Relaxed structures: Fm-3m KH(100) on R-3m Bi2Te3(0001)

8 cells of KH(100) on 7 of Bi2Te3(0001), with [01-1] along [10-10]; the film is strained by −3.3% and −4.3% in the plane and +0.6% along its normal. The learned potential PET-MAD placed the film on the substrate, for up to three pairs of terminations. DFT then relaxed up to 6 Å on each side of the interface, with the rest of the substrate held and the rest of the film rigid, and the same atoms of each slab alone.

The interface (42 Bi, 56 H, 56 K and 63 Te atoms), relaxed in r2SCAN+rVV10:
217
Lattice="0 7.6092 0 -15.3761 -3.8046 0 0 0 64" pbc="T T F"
Te -15.369 -3.8 7.568
Te -13.172 0.005 7.568
Te -8.779 0.005 7.568
Te -4.386 0.005 7.568
Te -10.976 3.81 7.568
Te -6.583 3.81 7.568
Te -2.189 3.81 7.568
Bi -13.173 -2.531 9.275
Bi -15.369 1.273 9.275
Bi -10.976 1.273 9.275
Bi -6.583 1.273 9.275
Bi -2.19 1.273 9.275
Bi -8.78 5.078 9.275
Bi -4.386 5.078 9.275
Te -15.373 -1.264 11.34
Te -10.979 -1.264 11.34
Te -6.586 -1.264 11.34
Te -13.176 2.54 11.34
Te -8.783 2.54 11.34
Te -4.39 2.54 11.34
Te -2.193 6.345 11.34
Bi -13.179 0 13.376
Bi -8.786 0 13.376
Bi -4.393 0 13.376
Bi 0 0 13.376
Bi -10.983 3.805 13.376
Bi -6.59 3.805 13.376
Bi -2.197 3.805 13.376
Te -13.179 -2.536 15.095
Te -10.983 1.268 15.095
Te -6.59 1.268 15.095
Te -2.197 1.268 15.095
Te -8.786 5.073 15.095
Te -4.393 5.073 15.095
Te 0 5.073 15.095
Te -10.983 -1.268 18.108
Te -6.59 -1.268 18.108
Te -13.179 2.536 18.108
Te -8.786 2.536 18.108
Te -4.393 2.536 18.108
Te 0 2.536 18.108
Te -2.197 6.341 18.108
Bi -13.18 0 19.826
Bi -8.786 0 19.826
Bi -4.393 0 19.826
Bi 0 0 19.826
Bi -10.983 3.805 19.826
Bi -6.59 3.805 19.826
Bi -2.197 3.805 19.826
Te -13.179 -2.536 21.865
Te -10.983 1.268 21.865
Te -6.59 1.268 21.865
Te -2.197 1.268 21.865
Te -8.786 5.073 21.865
Te -4.393 5.073 21.865
Te 0 5.073 21.865
Bi -10.983 -1.268 23.903
Bi -6.59 -1.268 23.903
Bi -13.179 2.536 23.903
Bi -8.786 2.536 23.903
Bi -4.393 2.536 23.903
Bi 0 2.536 23.903
Bi -2.197 6.341 23.903
Te -13.179 0 25.622
Te -8.786 0 25.622
Te -4.393 0 25.622
Te 0 0 25.622
Te -10.983 3.805 25.622
Te -6.59 3.805 25.622
Te -2.197 3.805 25.622
Te -13.179 -2.536 28.635
Te -10.983 1.268 28.635
Te -6.59 1.268 28.635
Te -2.197 1.268 28.635
Te -8.786 5.073 28.635
Te -4.393 5.073 28.635
Te 0 5.073 28.635
Bi -10.983 -1.268 30.354
Bi -6.59 -1.268 30.354
Bi -13.179 2.536 30.354
Bi -8.786 2.536 30.354
Bi -4.393 2.536 30.354
Bi 0 2.536 30.354
Bi -2.197 6.341 30.354
Te -13.18 -0.014 32.392
Te -8.785 -0.013 32.396
Te -4.391 -0.01 32.407
Te -10.987 3.796 32.408
Te -6.594 3.792 32.397
Te -2.199 3.79 32.392
Te -0.001 7.603 32.415
Bi -13.189 -2.524 34.438
Bi -10.965 1.267 34.447
Bi -6.57 1.275 34.44
Bi -2.188 1.281 34.438
Bi -8.811 5.081 34.441
Bi -4.417 5.072 34.447
Bi -0.004 5.068 34.45
Te -13.178 2.518 36.148
Te -2.205 6.324 36.149
Te -10.988 -1.282 36.197
Te -6.6 -1.283 36.172
Te -8.781 2.521 36.169
Te -4.393 2.522 36.193
Te -0.002 2.523 36.207
K -13.432 -3.167 39.381
K -13.432 0.624 39.379
K -9.59 0.63 39.382
K -5.74 0.635 39.376
K -1.896 0.638 39.383
H -15.352 2.533 39.42
H -11.502 2.535 39.432
K -9.588 4.441 39.377
K -5.739 4.434 39.383
K -1.894 4.428 39.372
H -3.827 6.339 39.432
H -15.351 -1.272 39.53
H -11.522 -1.27 39.514
H -7.68 -1.269 39.468
H -7.649 2.536 39.465
H -3.806 2.534 39.511
H -5.741 0.627 42.249
H -9.586 4.432 42.25
H -1.898 4.438 42.25
H -13.43 -3.181 42.252
K -15.352 -1.273 42.3
K -11.511 -1.273 42.296
K -7.666 -1.273 42.282
H -13.429 0.633 42.252
H -9.586 0.631 42.25
H -1.897 0.624 42.253
K -15.352 2.53 42.269
K -11.507 2.532 42.271
K -7.661 2.532 42.281
K -3.816 2.532 42.295
H -5.742 4.436 42.25
K -3.82 6.336 42.271
K -13.43 -3.175 45.12
H -15.352 -1.272 45.12
H -11.508 -1.272 45.12
H -7.663 -1.272 45.12
K -13.43 0.63 45.12
K -9.585 0.63 45.12
K -5.741 0.63 45.12
K -1.897 0.63 45.12
H -15.352 2.532 45.12
H -11.508 2.532 45.12
H -7.663 2.532 45.12
H -3.82 2.532 45.12
K -9.585 4.435 45.12
K -5.741 4.435 45.12
K -1.897 4.435 45.12
H -3.82 6.337 45.12
H -13.43 -3.175 47.949
K -15.352 -1.272 47.949
K -11.508 -1.272 47.949
K -7.663 -1.272 47.949
H -13.43 0.63 47.949
H -9.585 0.63 47.949
H -5.741 0.63 47.949
H -1.897 0.63 47.949
K -15.352 2.532 47.949
K -11.508 2.532 47.949
K -7.663 2.532 47.949
K -3.82 2.532 47.949
H -9.585 4.435 47.949
H -5.741 4.435 47.949
H -1.897 4.435 47.949
K -3.82 6.337 47.949
K -13.43 -3.175 50.778
H -15.352 -1.272 50.778
H -11.508 -1.272 50.778
H -7.663 -1.272 50.778
K -13.43 0.63 50.778
K -9.585 0.63 50.778
K -5.741 0.63 50.778
K -1.897 0.63 50.778
H -15.352 2.532 50.778
H -11.508 2.532 50.778
H -7.663 2.532 50.778
H -3.82 2.532 50.778
K -9.585 4.435 50.778
K -5.741 4.435 50.778
K -1.897 4.435 50.778
H -3.82 6.337 50.778
H -13.427 -3.166 53.591
K -15.347 -1.267 53.592
K -11.503 -1.267 53.592
K -7.659 -1.267 53.592
H -13.427 0.639 53.591
H -9.583 0.639 53.591
H -5.739 0.639 53.591
H -1.895 0.639 53.591
K -15.347 2.538 53.592
K -11.503 2.538 53.592
K -7.659 2.538 53.592
K -3.815 2.538 53.592
H -9.583 4.443 53.591
H -5.739 4.443 53.591
H -1.895 4.444 53.591
K -3.815 6.342 53.592
K -13.431 -3.173 56.441
H -15.359 -1.27 56.38
H -11.515 -1.271 56.38
H -7.671 -1.27 56.38
K -13.431 0.631 56.441
K -9.587 0.631 56.441
K -5.743 0.631 56.441
K -1.899 0.631 56.441
H -15.359 2.534 56.38
H -11.515 2.534 56.38
H -7.671 2.534 56.38
H -3.827 2.534 56.38
K -9.587 4.436 56.441
K -5.743 4.436 56.441
K -1.899 4.436 56.441
H -3.827 6.339 56.38

The strained slab of Fm-3m KH(100) alone (56 H and 56 K atoms), relaxed in r2SCAN+rVV10:
112
Lattice="0 7.6092 0 -15.3761 -3.8046 0 0 0 30.24" pbc="T T F"
K -13.426 -3.173 6.637
K -13.433 0.63 6.624
K -9.585 0.631 6.628
K -5.741 0.626 6.627
K -1.898 0.628 6.635
K -9.585 4.438 6.634
K -5.746 4.432 6.638
K -1.896 4.437 6.64
H -15.361 -1.277 6.696
H -11.517 -1.271 6.688
H -7.67 -1.27 6.697
H -15.356 2.537 6.7
H -11.515 2.528 6.695
H -7.671 2.534 6.69
H -3.825 2.534 6.691
H -3.826 6.332 6.698
H -13.432 -3.167 9.489
K -15.351 -1.269 9.482
K -11.506 -1.267 9.482
K -7.658 -1.267 9.489
H -13.435 0.635 9.48
H -9.588 0.629 9.485
H -5.748 0.634 9.475
H -1.908 0.635 9.492
K -15.347 2.541 9.494
K -11.501 2.535 9.484
K -7.666 2.527 9.483
K -3.815 2.535 9.478
H -9.591 4.437 9.474
H -5.746 4.433 9.489
H -1.897 4.443 9.485
K -3.817 6.334 9.486
K -13.426 -3.177 12.295
H -15.348 -1.274 12.295
H -11.504 -1.274 12.295
H -7.66 -1.274 12.295
K -13.426 0.628 12.295
K -9.582 0.628 12.295
K -5.738 0.628 12.295
K -1.894 0.628 12.295
H -15.348 2.53 12.295
H -11.504 2.53 12.295
H -7.66 2.53 12.295
H -3.816 2.53 12.295
K -9.582 4.433 12.295
K -5.738 4.433 12.295
K -1.894 4.432 12.295
H -3.816 6.335 12.295
H -13.426 -3.177 15.124
K -15.348 -1.274 15.124
K -11.504 -1.274 15.124
K -7.66 -1.274 15.124
H -13.426 0.628 15.124
H -9.582 0.628 15.124
H -5.738 0.628 15.124
H -1.894 0.628 15.124
K -15.348 2.53 15.124
K -11.504 2.53 15.124
K -7.66 2.53 15.124
K -3.816 2.53 15.124
H -9.582 4.433 15.124
H -5.738 4.433 15.124
H -1.894 4.432 15.124
K -3.816 6.335 15.124
K -13.426 -3.177 17.953
H -15.348 -1.274 17.953
H -11.504 -1.274 17.953
H -7.66 -1.274 17.953
K -13.426 0.628 17.953
K -9.582 0.628 17.953
K -5.738 0.628 17.953
K -1.894 0.628 17.953
H -15.348 2.53 17.953
H -11.504 2.53 17.953
H -7.66 2.53 17.953
H -3.816 2.53 17.953
K -9.582 4.433 17.953
K -5.738 4.433 17.953
K -1.894 4.432 17.953
H -3.816 6.335 17.953
H -13.423 -3.168 20.766
K -15.344 -1.269 20.767
K -11.499 -1.269 20.767
K -7.655 -1.269 20.767
H -13.423 0.637 20.766
H -9.579 0.637 20.766
H -5.735 0.637 20.766
H -1.891 0.637 20.766
K -15.344 2.536 20.767
K -11.499 2.536 20.767
K -7.655 2.536 20.767
K -3.811 2.536 20.767
H -9.579 4.441 20.766
H -5.735 4.441 20.766
H -1.891 4.441 20.766
K -3.811 6.34 20.767
K -13.427 -3.175 23.616
H -15.355 -1.273 23.555
H -11.511 -1.273 23.555
H -7.667 -1.273 23.555
K -13.427 0.629 23.616
K -9.583 0.629 23.616
K -5.739 0.629 23.616
K -1.895 0.629 23.616
H -15.355 2.532 23.555
H -11.511 2.532 23.555
H -7.667 2.532 23.555
H -3.823 2.532 23.555
K -9.583 4.434 23.616
K -5.739 4.434 23.616
K -1.895 4.434 23.616
H -3.823 6.336 23.555
